Relaxed crystal structures

Th4Pd15Zn (P4/mmm), relaxed in r2SCAN:
{"group": "P4/mmm", "cell": {"a": 4.174, "c": 20.278}, "sites": [["Th", "2g", 0, 0, 0.1846], ["Th", "2g", 0, 0, 0.3953], ["Pd", "1c", 0.5, 0.5, 0], ["Pd", "2e", 0, 0.5, 0.5], ["Pd", "2h", 0.5, 0.5, 0.1925], ["Pd", "2h", 0.5, 0.5, 0.3978], ["Pd", "4i", 0, 0.5, 0.0885], ["Pd", "4i", 0, 0.5, 0.2942], ["Zn", "1a", 0, 0, 0]]}

Th8Pd30Zn2O (P4/mmm), no spin, relaxed in r2SCAN:
{"group": "P4/mmm", "cell": {"a": 5.938, "c": 20.314}, "sites": [["Th", "4i", 0, 0.5, 0.183], ["Th", "4i", 0, 0.5, 0.3943], ["Pd", "1a", 0, 0, 0], ["Pd", "1c", 0.5, 0.5, 0], ["Pd", "4k", 0.2701, 0.2701, 0.5], ["Pd", "2g", 0, 0, 0.19], ["Pd", "2h", 0.5, 0.5, 0.1884], ["Pd", "2g", 0, 0, 0.3821], ["Pd", "2h", 0.5, 0.5, 0.3919], ["Pd", "8r", 0.2496, 0.2496, 0.087], ["Pd", "8r", 0.253, 0.253, 0.2905], ["Zn", "2f", 0, 0.5, 0], ["O", "1b", 0, 0, 0.5]]}

Th8Pd30Zn2N (P4/mmm), no spin, relaxed in r2SCAN:
{"group": "P4/mmm", "cell": {"a": 5.924, "c": 20.414}, "sites": [["Th", "4i", 0, 0.5, 0.1826], ["Th", "4i", 0, 0.5, 0.3923], ["Pd", "1a", 0, 0, 0], ["Pd", "1c", 0.5, 0.5, 0], ["Pd", "4k", 0.2619, 0.2619, 0.5], ["Pd", "2g", 0, 0, 0.1907], ["Pd", "2h", 0.5, 0.5, 0.1899], ["Pd", "2g", 0, 0, 0.3894], ["Pd", "2h", 0.5, 0.5, 0.3941], ["Pd", "8r", 0.2498, 0.2498, 0.0876], ["Pd", "8r", 0.251, 0.251, 0.2914], ["Zn", "2f", 0, 0.5, 0], ["N", "1b", 0, 0, 0.5]]}

Th4Pd15Zn (P4/mmm), relaxed in BEEF-vdW:
{"group": "P4/mmm", "cell": {"a": 4.236, "c": 20.607}, "sites": [["Th", "2g", 0, 0, 0.1854], ["Th", "2g", 0, 0, 0.3955], ["Pd", "1c", 0.5, 0.5, 0], ["Pd", "2e", 0, 0.5, 0.5], ["Pd", "2h", 0.5, 0.5, 0.1932], ["Pd", "2h", 0.5, 0.5, 0.398], ["Pd", "4i", 0, 0.5, 0.0898], ["Pd", "4i", 0, 0.5, 0.2948], ["Zn", "1a", 0, 0, 0]]}
